Relaxed structures from a DFT study of these cases:
- W on Ga's site near the interface of amorphous Al2O3 on amorphous InGa3Zn2O8
- W on Ga's site with added H near the interface of amorphous Al2O3 on amorphous InGa3Zn2O8

They can include metastable forms and reference structures, such as a clean host or a free molecule. Learned potentials proposed many of the starting structures, and made any amorphous part.

A periodic cell (Al52Ga29In10O158WZn20, charge +1), relaxed in r2SCAN:
270
Lattice="11 0 0 0 11 0 0 0 25.3497" pbc="T T T"
O 7.907 9.389 0.183
Ga 8.345 3.92 0.271
O 0.327 9.926 0.284
In 2.538 3.897 0.436
O 5.585 7.172 0.595
Zn 7.632 0.346 0.652
Zn 3.659 0.661 0.704
Ga 5.55 5.227 0.938
Ga 9.62 9.107 0.92
Ga 3.461 7.342 1.014
O 8.984 5.492 1.06
O 5.851 3.199 1.18
O 3.697 5.464 1.157
In 0.023 6.203 1.245
O 1.547 7.746 1.207
O 9.015 2.819 1.593
O 3.033 2.28 1.659
Zn 10.955 2.878 1.724
O 3.327 10.085 1.73
O 0.401 1.001 1.803
Zn 1.468 9.729 1.933
O 6.305 0.344 2.088
O 9.032 10.575 2.092
O 0.833 4.481 2.289
O 9.885 7.794 2.298
Ga 6.05 2.067 2.59
Zn 8.316 6.38 2.704
O 6.027 5.506 2.759
O 3.981 7.806 2.773
O 7.266 8.004 2.953
Ga 10.293 0.38 3.199
Zn 8.74 3.56 3.326
Ga 5.666 7.274 3.335
Ga 2.819 1.971 3.436
In 7.32 10.016 3.393
Ga 3.879 9.857 3.461
O 0.395 9.829 3.618
O 4.651 2.486 3.825
Zn 4.778 4.525 3.837
O 7.27 2.383 3.942
O 0.975 6.732 3.862
Ga 10.716 8.072 3.932
Ga 1.303 4.821 4.048
O 2.837 0.309 4.132
O 8.733 5.213 4.22
O 9.972 1.903 4.277
Zn 2.82 7.154 4.306
O 5.477 9.8 4.355
O 1.775 2.966 4.524
O 3.146 5.235 4.652
O 8.7 10.674 4.867
O 3.061 8.895 5.054
O 5.306 7.227 5.16
Zn 1.639 10.241 5.174
Ga 8.279 1.486 5.265
Ga 5.475 2.38 5.539
O 5.861 4.21 5.555
O 9.999 7.971 5.587
O 0.529 4.707 5.784
Zn 10.642 2.956 5.856
Ga 4.8 8.881 5.96
In 7.769 4.988 6.087
O 6.647 1.12 6.182
Zn 4.783 5.823 6.309
O 8.7 2.897 6.521
In 2.432 3.82 6.488
Zn 10.74 6.333 6.502
In 9.05 9.492 6.633
O 4.013 2.387 6.698
O 0.555 10.22 6.742
O 4.611 10.448 7.013
O 7.005 9.053 7.084
O 0.913 2.449 7.373
O 9.127 5.811 7.359
Zn 1.522 0.616 7.615
O 6.304 5.896 7.588
O 1.197 7.056 7.57
Ga 6.413 10.774 7.552
O 3.625 5.085 7.698
O 4.252 8.002 7.738
Ga 0.755 8.754 7.931
O 8.588 0.183 7.995
Ga 4.406 1.818 8.395
In 7.917 2.252 8.504
Zn 2.873 6.75 8.51
O 9.975 8.945 8.629
Ga 3.872 9.723 8.619
In 6.229 7.742 8.698
O 3.07 0.659 8.825
O 6.084 1.18 8.805
Ga 5.364 4.769 8.829
Zn 9.029 5.044 9.045
O 2.077 9.321 9.042
Ga 0.33 2.629 9.15
O 7.117 4.128 9.389
O 9.62 3.167 9.489
O 5.559 9.674 9.515
O 0.189 0.771 9.623
O 4.453 3.244 9.584
Ga 9.529 10.778 9.63
O 1.575 3.862 9.789
O 4.961 6.228 9.935
Ga 9.408 7.875 10.13
O 10.16 6.219 10.202
O 7.68 7.267 10.152
Zn 1.875 10.978 10.293
O 8.192 0.86 10.549
O 2.351 6.856 10.718
Zn 6.313 0.007 10.751
Ga 3.064 3.26 10.758
In 0.789 5.374 11.041
Zn 7.292 5.467 10.963
O 9.765 9.471 11.102
O 3.077 9.9 11.34
O 2.479 1.697 11.519
Ga 4.086 6.256 11.543
In 9.078 2.433 11.606
Ga 2.33 8.376 11.875
O 10.955 3.33 11.994
O 3.434 4.559 12.047
O 8.205 4.282 12.155
O 5.419 0.884 12.315
O 5.986 6.303 12.345
O 6.307 9.233 12.443
Zn 3.644 0.242 12.58
Ga 1.068 1.647 12.749
O 10.375 0.821 12.759
Ga 10.43 9.892 12.773
O 3.646 7.505 12.936
O 0.771 8.483 12.972
O 0.526 5.668 13.126
O 8.42 7.639 13.227
W 6.688 7.741 13.228
O 1.886 0.106 13.534
Ga 6.242 1.788 13.628
Al 0.017 4.073 13.621
O 8.112 2.025 13.738
Zn 4.205 4.185 13.743
O 6.041 3.61 13.788
Al 7.831 4.102 13.86
O 1.24 2.883 14.083
Al 0.66 7.093 14.107
O 9.65 10.075 14.449
O 9.545 4.151 14.588
Ga 9.393 0.96 14.733
O 7.434 5.64 14.822
Al 3.658 7.514 14.765
O 4.245 5.772 15
O 5.869 7.719 14.957
O 2.045 6.759 15.109
O 3.357 9.31 15.066
O 10.368 7.323 15.232
Al 2.019 10.526 15.17
O 5.504 1.473 15.353
O 3.272 3.514 15.491
Al 8.823 6.538 15.645
Al 5.843 5.85 15.739
Al 1.449 2.547 15.845
Al 2.499 5.164 15.845
O 10.539 1.961 15.916
Al 10.005 9.01 15.86
O 8.128 0.415 16.113
O 2.315 1.013 16.055
O 0.821 4.323 16.102
O 8.375 8.247 16.146
O 0.682 9.706 16.063
Al 4.73 2.862 16.274
Al 6.382 0.382 16.401
Al 9.953 3.722 16.378
O 5.75 9.79 16.523
O 5.821 4.227 16.603
Al 4.07 9.333 16.707
O 8.235 3.025 16.849
Al 6.758 8.323 16.819
O 9.068 5.314 16.92
O 4.072 7.616 16.913
O 6.71 6.5 17.197
Al 7.422 4.513 17.351
Al 8.274 1.461 17.572
O 2.688 5.346 17.582
O 2.953 10.225 17.609
O 4.301 2.035 17.728
O 1.618 2.598 17.809
Al 1.183 9.658 17.814
O 6.617 1.014 18.043
Al 2.731 1.052 17.952
O 10.387 3.532 18.235
Al 2.955 6.996 18.151
O 1.513 7.989 18.236
O 10.332 9.177 18.235
Al 1.27 4.402 18.278
O 6.977 8.584 18.548
O 1.015 0.269 18.61
O 9.519 0.931 18.629
Al 0.07 1.897 18.62
O 0.224 5.803 18.583
Al 9.585 5.126 18.979
Al 7.354 6.849 18.992
Al 10.853 7.495 19.008
O 7.623 4.827 19.072
O 9.093 6.914 19.146
Al 5.223 1.605 19.229
Al 9.591 10.317 19.422
O 4.717 9.263 19.636
O 3.477 0.921 19.694
O 3.555 6.779 19.776
Al 6.44 9.764 19.807
O 1.964 4.276 20.043
O 6.053 6.434 20.124
O 6.109 2.883 20.175
O 0.593 1.934 20.313
O 8.112 10.179 20.285
Al 1.103 0.188 20.521
O 5.872 0.422 20.454
Al 6.237 4.672 20.55
O 2.148 9.724 20.575
O 9.917 4.746 20.683
O 0.276 7.504 20.733
Al 4.923 7.756 20.661
Al 3.812 10.421 20.655
Al 3.029 5.48 20.819
O 10.558 10.386 20.852
Al 1.448 3.074 21.262
O 4.465 4.58 21.349
O 6.416 8.725 21.372
Al 6.739 1.704 21.535
Al 0.166 5.831 21.582
Al 1.808 8.169 21.574
O 8.408 2.383 21.94
O 1.926 6.266 21.945
O 3.682 8.252 21.902
O 7.309 4.897 22.021
Al 7.785 9.658 21.971
Al 8.981 4.242 22.11
O 1.167 0.424 22.305
O 2.813 2.48 22.265
O 0.545 4.016 22.407
O 4.038 10.955 22.429
O 7.101 0.145 22.744
Al 4.265 3.407 22.662
Al 10.765 10.242 22.66
O 5.746 2.467 22.826
O 9.88 5.987 22.834
O 9.237 9.094 22.784
Al 2.635 0.857 23.066
O 0.937 8.861 23.067
O 5.129 6.435 23.219
Al 6.683 5.794 23.422
Al 4.3 7.91 23.5
Al 5.472 10.827 23.505
Al 8.828 1.778 23.569
Al 9.366 7.479 23.576
O 10.112 0.583 23.919
O 9.374 3.611 23.919
O 7.67 7.157 23.99
Al 0.144 3.998 24.087
O 5.517 9.143 24.059
O 4.154 3.534 24.418
O 2.988 8.017 24.646
O 2.218 0.576 24.716
Al 5.788 2.599 24.747
O 7.609 1.958 24.848
O 6.728 4.616 24.795
Al 1.169 8.416 24.811
O 5.178 0.882 24.871
O 1.01 5.212 24.983
O 10.388 7.724 24.995
O 0.629 2.635 25.109
Al 6.684 8.224 25.055
Al 0.524 0.782 25.285

A periodic cell (Al52Ga29In10O158WZn20, charge +2, net moment 1 μB), relaxed in r2SCAN:
270
Lattice="11 0 0 0 11 0 0 0 25.3497" pbc="T T T"
O 7.916 9.399 0.203
Ga 8.347 3.916 0.296
O 0.332 9.941 0.308
In 2.543 3.911 0.456
O 5.596 7.183 0.621
Zn 7.65 0.358 0.661
Zn 3.666 0.663 0.715
Ga 5.556 5.235 0.949
Ga 9.631 9.113 0.932
Ga 3.471 7.351 1.023
O 8.997 5.483 1.084
O 5.872 3.204 1.202
O 3.705 5.474 1.18
In 0.03 6.213 1.244
O 1.557 7.757 1.22
O 9.014 2.809 1.622
O 3.045 2.285 1.661
Zn 10.951 2.895 1.738
O 3.338 10.086 1.737
O 0.417 1.02 1.831
Zn 1.481 9.729 1.948
O 6.313 0.338 2.086
O 9.044 10.58 2.112
O 0.844 4.492 2.289
O 9.89 7.793 2.301
Ga 6.049 2.055 2.597
Zn 8.327 6.363 2.728
O 6.033 5.5 2.773
O 3.988 7.811 2.785
O 7.283 7.99 2.977
Ga 10.308 0.386 3.209
Ga 5.673 7.268 3.335
Ga 2.816 1.96 3.429
Zn 8.72 3.531 3.355
In 7.329 10.007 3.384
Ga 3.893 9.85 3.467
O 0.398 9.829 3.627
O 4.647 2.474 3.825
Zn 4.777 4.509 3.832
O 0.978 6.734 3.881
Ga 10.719 8.075 3.932
O 7.252 2.348 3.98
Ga 1.304 4.824 4.048
O 2.845 0.303 4.134
O 8.72 5.183 4.247
O 9.955 1.878 4.311
Zn 2.824 7.155 4.312
O 5.492 9.806 4.357
O 1.774 2.962 4.511
O 3.151 5.23 4.663
O 8.674 10.648 4.895
O 3.081 8.891 5.064
O 5.311 7.219 5.161
Zn 1.66 10.229 5.173
Ga 8.263 1.45 5.304
Ga 5.478 2.351 5.533
O 5.842 4.186 5.564
O 9.957 7.939 5.564
O 0.518 4.689 5.775
Zn 10.614 2.96 5.861
Ga 4.836 8.877 5.956
In 7.734 4.965 6.103
O 6.633 1.106 6.234
Zn 4.738 5.818 6.286
In 2.427 3.791 6.465
Zn 10.7 6.306 6.471
O 8.691 2.859 6.561
In 8.99 9.43 6.618
O 4.006 2.368 6.684
O 0.54 10.189 6.706
O 4.592 10.422 7.019
O 6.942 9.006 7.054
O 0.908 2.446 7.357
O 9.103 5.786 7.361
O 1.179 7.04 7.492
Zn 1.447 0.589 7.612
O 6.263 5.875 7.564
Ga 6.389 10.732 7.604
O 3.593 5.068 7.691
O 4.216 7.964 7.769
Ga 0.734 8.728 7.885
O 8.522 0.109 8.001
Ga 4.374 1.766 8.37
In 7.894 2.201 8.538
Zn 2.8 6.719 8.496
O 9.952 8.887 8.562
Ga 3.834 9.689 8.611
In 6.189 7.703 8.686
O 3.031 0.611 8.785
O 6.047 1.16 8.832
Ga 5.32 4.719 8.771
Zn 9.016 4.997 9.04
O 2.033 9.262 9.046
Ga 0.314 2.601 9.127
O 7.089 4.075 9.307
O 0.181 0.713 9.473
O 9.618 3.136 9.504
O 4.412 3.21 9.541
O 5.564 9.671 9.472
Ga 9.504 10.755 9.616
O 1.548 3.811 9.815
O 5.029 6.134 9.965
O 7.663 7.211 10.097
Ga 9.385 7.816 10.05
O 10.171 6.183 10.16
Zn 1.852 10.966 10.272
O 8.186 0.877 10.511
O 2.324 6.755 10.666
Ga 3.062 3.221 10.752
Zn 6.301 10.995 10.761
Zn 7.18 5.42 10.886
O 9.676 9.411 11.02
In 0.704 5.265 11.099
O 3.064 9.865 11.293
O 2.507 1.633 11.468
Ga 4.057 6.196 11.513
In 9.119 2.393 11.652
Ga 2.295 8.326 11.761
O 10.927 3.374 12.077
O 8.146 4.261 12.083
O 3.469 4.493 12.053
O 10.545 0.705 12.334
O 5.425 0.894 12.333
O 5.979 6.276 12.347
O 6.192 9.226 12.316
Zn 3.683 0.163 12.567
Ga 1.128 1.545 12.717
Ga 10.419 9.874 12.651
O 3.605 7.483 12.854
O 0.731 8.45 12.866
O 0.557 5.629 13.159
W 6.628 7.777 13.162
O 8.364 7.771 13.2
O 1.959 0.042 13.548
Ga 6.306 1.767 13.641
O 8.173 1.753 13.622
Zn 4.285 4.187 13.743
O 6.128 3.595 13.824
Al 0.082 4.041 13.782
Al 7.805 4.305 13.791
O 1.276 2.741 14.047
Al 0.663 7.096 14.058
O 9.723 10.167 14.365
O 9.452 4.078 14.545
Al 3.67 7.53 14.667
O 7.411 5.778 14.793
Ga 9.318 0.952 14.86
O 5.761 7.768 14.854
O 4.231 5.784 14.965
O 2.048 6.817 15.081
O 10.339 7.348 15.15
O 3.38 9.286 15.089
Al 2.058 10.514 15.2
O 5.535 1.52 15.379
O 3.274 3.532 15.48
Al 8.789 6.619 15.673
Al 10.044 9.047 15.724
Al 1.492 2.551 15.813
O 0.755 4.338 15.785
Al 2.47 5.194 15.784
Al 5.8 5.989 15.774
O 10.518 1.965 15.927
O 2.332 1.015 16.071
O 8.424 8.358 16.145
O 0.678 9.716 16.077
O 8.102 0.393 16.199
Al 4.745 2.925 16.287
Al 9.911 3.723 16.349
Al 6.34 0.408 16.454
O 5.813 4.332 16.61
O 5.758 9.79 16.559
Al 4.085 9.27 16.734
O 8.208 3.019 16.892
O 9.055 5.328 16.871
Al 6.867 8.441 16.925
O 4.128 7.557 16.964
O 6.772 6.624 17.176
Al 7.425 4.533 17.347
O 2.614 5.336 17.534
O 2.965 10.213 17.596
Al 8.244 1.469 17.652
O 4.313 2.081 17.735
O 1.618 2.666 17.756
Al 1.182 9.665 17.844
Al 2.746 1.06 17.938
O 6.592 1.007 18.103
O 10.404 3.569 18.196
Al 2.952 6.968 18.152
O 1.532 7.987 18.23
Al 1.304 4.409 18.396
O 10.389 9.209 18.361
O 1.049 0.315 18.591
Al 0.08 1.919 18.589
O 0.247 5.81 18.616
O 7.059 8.644 18.635
O 9.531 0.955 18.659
Al 9.601 5.142 18.992
Al 7.384 6.874 19.023
Al 10.879 7.52 19.037
O 7.632 4.872 19.06
O 9.122 6.925 19.134
Al 5.21 1.64 19.262
Al 9.597 10.347 19.482
O 4.74 9.292 19.649
O 3.48 0.943 19.688
O 3.565 6.77 19.777
Al 6.453 9.818 19.869
O 2.006 4.285 20.092
O 6.068 6.464 20.133
O 6.124 2.914 20.188
O 0.621 1.979 20.282
O 8.116 10.264 20.352
Al 1.119 0.23 20.523
O 5.848 0.46 20.505
Al 6.241 4.7 20.576
O 2.156 9.755 20.582
O 9.927 4.757 20.694
Al 4.932 7.781 20.662
Al 3.824 10.45 20.668
O 0.29 7.519 20.761
Al 3.051 5.511 20.871
O 10.577 10.441 20.891
Al 1.462 3.072 21.301
O 4.489 4.609 21.38
O 6.427 8.758 21.407
Al 6.748 1.731 21.565
Al 0.176 5.847 21.608
Al 1.814 8.2 21.595
O 3.69 8.258 21.905
O 8.418 2.404 21.958
O 7.323 4.923 22.034
O 1.933 6.285 21.979
Al 7.796 9.688 22.021
Al 8.994 4.26 22.13
O 1.184 0.493 22.306
O 2.84 2.506 22.293
O 0.544 4.024 22.424
O 4.041 10.964 22.448
Al 4.284 3.439 22.696
Al 10.786 10.286 22.683
O 7.109 0.174 22.787
O 9.881 6.001 22.844
O 9.258 9.116 22.807
O 5.762 2.5 22.851
Al 2.652 0.881 23.089
O 0.962 8.91 23.084
O 5.141 6.45 23.245
Al 6.696 5.81 23.444
Al 4.309 7.926 23.51
Al 5.475 10.84 23.526
Al 8.837 1.795 23.586
Al 9.375 7.497 23.589
O 10.127 0.605 23.94
O 9.381 3.625 23.941
O 7.681 7.175 24.009
Al 0.15 4.005 24.108
O 5.522 9.156 24.081
O 4.169 3.559 24.449
O 2.22 0.58 24.732
O 2.996 8.028 24.656
Al 5.798 2.615 24.768
O 6.737 4.63 24.815
Al 1.183 8.438 24.824
O 5.177 0.903 24.883
O 7.621 1.976 24.87
O 1.022 5.223 24.989
O 10.406 7.736 25.001
O 0.636 2.647 25.133
Al 6.69 8.236 25.076
Al 0.535 0.797 25.311

A periodic cell (Al52Ga29In10O158WZn20, charge +3), relaxed in HSE06:
270
Lattice="11 0 0 0 11 0 0 0 25.3497" pbc="T T T"
O 7.907 9.386 0.212
Ga 8.348 3.927 0.286
O 0.318 9.94 0.302
In 2.559 3.914 0.421
Zn 7.598 0.332 0.635
O 5.601 7.19 0.614
Zn 3.647 0.681 0.696
Ga 5.56 5.248 0.935
Ga 9.623 9.109 0.93
Ga 3.47 7.345 1.001
O 8.991 5.493 1.082
O 5.876 3.207 1.198
O 3.709 5.474 1.15
In 0.016 6.214 1.218
O 1.552 7.748 1.205
O 9.018 2.84 1.622
O 3.026 2.31 1.658
Zn 10.961 2.919 1.694
O 0.403 1.036 1.801
O 3.32 10.127 1.759
Zn 1.475 9.719 1.922
O 6.325 0.347 2.112
O 9.036 10.565 2.127
O 0.796 4.525 2.316
O 9.899 7.792 2.303
Ga 6.065 2.066 2.593
Zn 8.325 6.372 2.725
O 6.019 5.519 2.761
O 3.989 7.825 2.756
O 7.284 7.997 3.009
Ga 10.31 0.406 3.166
Ga 5.665 7.286 3.319
Ga 2.828 1.981 3.425
Zn 8.707 3.539 3.351
In 7.33 10.007 3.39
Ga 3.893 9.892 3.467
O 0.39 9.847 3.611
O 4.66 2.492 3.818
Zn 4.781 4.522 3.822
O 0.978 6.757 3.931
Ga 10.72 8.093 3.928
O 7.249 2.351 3.996
Ga 1.302 4.847 4.052
O 2.86 0.34 4.155
O 9.957 1.849 4.326
O 8.698 5.184 4.253
Zn 2.836 7.168 4.272
O 5.487 9.809 4.354
O 1.79 2.982 4.511
O 3.157 5.239 4.661
O 8.622 10.641 4.934
O 3.068 8.91 5.038
O 5.278 7.239 5.148
Zn 1.644 10.243 5.137
Ga 8.268 1.45 5.308
Ga 5.495 2.37 5.518
O 5.859 4.2 5.562
O 9.983 7.983 5.576
O 0.535 4.689 5.782
Zn 10.626 2.962 5.86
Ga 4.789 8.885 5.933
In 7.738 4.965 6.099
O 6.638 1.137 6.256
Zn 4.75 5.824 6.278
In 2.445 3.795 6.44
Zn 10.714 6.322 6.459
O 8.702 2.851 6.568
In 9.001 9.446 6.633
O 4.036 2.394 6.688
O 0.58 10.216 6.708
O 4.61 10.413 7.017
O 6.992 9.027 7.119
O 9.115 5.766 7.334
O 0.936 2.469 7.374
O 1.17 7.06 7.514
Zn 1.465 0.608 7.633
O 6.258 5.885 7.565
Ga 6.394 10.744 7.583
O 3.59 5.068 7.677
O 4.223 7.972 7.767
Ga 0.753 8.755 7.874
O 8.569 0.139 8.014
Ga 4.399 1.78 8.367
In 7.917 2.202 8.538
Zn 2.803 6.723 8.475
O 9.976 8.906 8.557
Ga 3.851 9.696 8.61
In 6.186 7.713 8.68
O 3.064 0.625 8.782
O 6.069 1.161 8.829
Ga 5.315 4.733 8.767
Zn 9.02 5.011 9.027
O 2.053 9.293 9.025
Ga 0.324 2.618 9.133
O 7.088 4.07 9.275
O 0.206 0.733 9.461
O 9.627 3.145 9.488
O 4.404 3.22 9.533
O 5.554 9.672 9.489
Ga 9.535 10.778 9.621
O 1.543 3.807 9.862
O 5.02 6.135 9.966
O 7.685 7.181 10.033
Ga 9.391 7.822 10.024
O 10.183 6.195 10.152
Zn 1.886 10.988 10.275
O 8.22 0.902 10.51
Zn 6.305 0.023 10.748
O 2.309 6.74 10.694
Ga 3.07 3.212 10.768
Zn 7.162 5.416 10.882
O 9.669 9.412 11
In 0.677 5.259 11.12
O 3.025 9.843 11.316
O 2.525 1.625 11.483
Ga 4.05 6.187 11.519
In 9.133 2.393 11.675
Ga 2.288 8.3 11.796
O 10.893 3.4 12.081
O 8.126 4.245 12.073
O 3.504 4.477 12.053
O 10.619 0.662 12.277
O 5.45 0.882 12.345
O 5.981 6.279 12.341
O 6.147 9.198 12.342
Zn 3.728 0.098 12.589
Ga 10.403 9.857 12.645
Ga 1.181 1.474 12.764
O 3.6 7.462 12.867
O 0.707 8.431 12.863
O 0.555 5.616 13.165
W 6.608 7.769 13.182
O 8.334 7.802 13.189
O 2.024 0.016 13.596
O 8.192 1.687 13.593
Ga 6.33 1.758 13.655
O 6.151 3.582 13.827
Al 0.069 4.027 13.793
Zn 4.309 4.189 13.757
Al 7.799 4.336 13.783
O 1.247 2.713 14.046
Al 0.649 7.079 14.069
O 9.738 10.175 14.359
O 9.43 4.057 14.539
Al 3.663 7.511 14.685
O 7.403 5.804 14.781
Ga 9.3 0.942 14.888
O 5.745 7.763 14.863
O 4.229 5.775 14.973
O 2.039 6.799 15.079
O 10.316 7.341 15.141
O 3.389 9.259 15.108
Al 2.082 10.494 15.257
O 5.54 1.52 15.381
O 3.274 3.526 15.471
Al 8.765 6.628 15.699
Al 10.049 9.04 15.708
Al 1.472 2.545 15.819
O 0.744 4.325 15.762
Al 2.461 5.178 15.786
Al 5.789 6.003 15.794
O 10.501 1.96 15.928
O 2.319 1.021 16.085
O 0.672 9.7 16.086
O 8.083 0.391 16.208
O 8.431 8.375 16.152
Al 4.74 2.926 16.295
Al 9.896 3.713 16.35
Al 6.323 0.409 16.473
O 5.813 4.337 16.611
O 5.758 9.783 16.58
Al 4.091 9.239 16.754
O 8.201 3.009 16.9
O 9.045 5.315 16.861
Al 6.885 8.453 16.948
O 4.127 7.526 16.971
O 6.793 6.635 17.167
Al 7.424 4.524 17.35
O 2.596 5.321 17.531
O 2.948 10.202 17.563
Al 8.239 1.463 17.662
O 4.312 2.071 17.735
O 1.607 2.665 17.756
Al 2.74 1.054 17.94
Al 1.171 9.652 17.857
O 6.589 1.008 18.113
O 10.398 3.564 18.195
Al 2.941 6.947 18.157
O 1.53 7.974 18.236
Al 1.295 4.399 18.407
O 10.395 9.2 18.382
O 1.05 0.308 18.592
Al 0.077 1.912 18.589
O 0.242 5.799 18.626
O 9.532 0.945 18.654
O 7.058 8.632 18.654
Al 9.598 5.135 18.998
Al 7.385 6.862 19.031
Al 10.876 7.51 19.044
O 7.627 4.871 19.058
O 9.122 6.914 19.125
Al 5.205 1.632 19.269
Al 9.597 10.342 19.486
O 4.738 9.289 19.645
O 3.484 0.923 19.678
O 3.567 6.758 19.775
Al 6.449 9.815 19.88
O 2.007 4.282 20.095
O 6.068 6.457 20.138
O 6.112 2.912 20.194
O 0.626 1.975 20.277
O 8.114 10.26 20.351
Al 1.113 0.224 20.521
O 5.851 0.459 20.508
Al 6.23 4.695 20.585
O 2.146 9.748 20.579
O 9.918 4.754 20.699
Al 4.931 7.777 20.657
Al 3.814 10.434 20.668
O 0.282 7.51 20.766
Al 3.049 5.508 20.876
O 10.57 10.444 20.894
Al 1.461 3.068 21.297
O 4.484 4.607 21.392
O 6.42 8.762 21.409
Al 6.747 1.729 21.562
Al 0.174 5.839 21.605
Al 1.804 8.193 21.592
O 3.685 8.261 21.894
O 8.411 2.408 21.961
O 7.315 4.92 22.038
O 1.929 6.286 21.975
Al 7.794 9.689 22.018
Al 8.985 4.26 22.131
O 1.177 0.487 22.301
O 2.835 2.499 22.289
O 0.547 4.025 22.416
O 4.035 10.963 22.444
Al 4.285 3.42 22.687
Al 10.781 10.284 22.679
O 7.113 0.174 22.787
O 9.885 5.994 22.849
O 9.253 9.116 22.804
O 5.758 2.481 22.853
Al 2.643 0.874 23.076
O 0.953 8.906 23.081
O 5.141 6.469 23.248
Al 6.689 5.815 23.439
Al 4.306 7.942 23.499
Al 5.474 10.85 23.512
Al 8.829 1.794 23.582
Al 9.376 7.496 23.578
O 10.122 0.607 23.932
O 9.378 3.625 23.941
O 7.682 7.177 23.994
Al 0.146 4.006 24.093
O 5.521 9.167 24.071
O 4.173 3.544 24.439
O 2.211 0.58 24.718
O 2.996 8.042 24.652
Al 5.803 2.608 24.765
O 6.735 4.64 24.816
Al 1.175 8.44 24.815
O 5.19 0.893 24.891
O 7.622 1.975 24.872
O 1.02 5.203 24.998
O 10.399 7.737 24.997
O 0.64 2.648 25.112
Al 6.685 8.233 25.051
Al 0.524 0.799 25.287
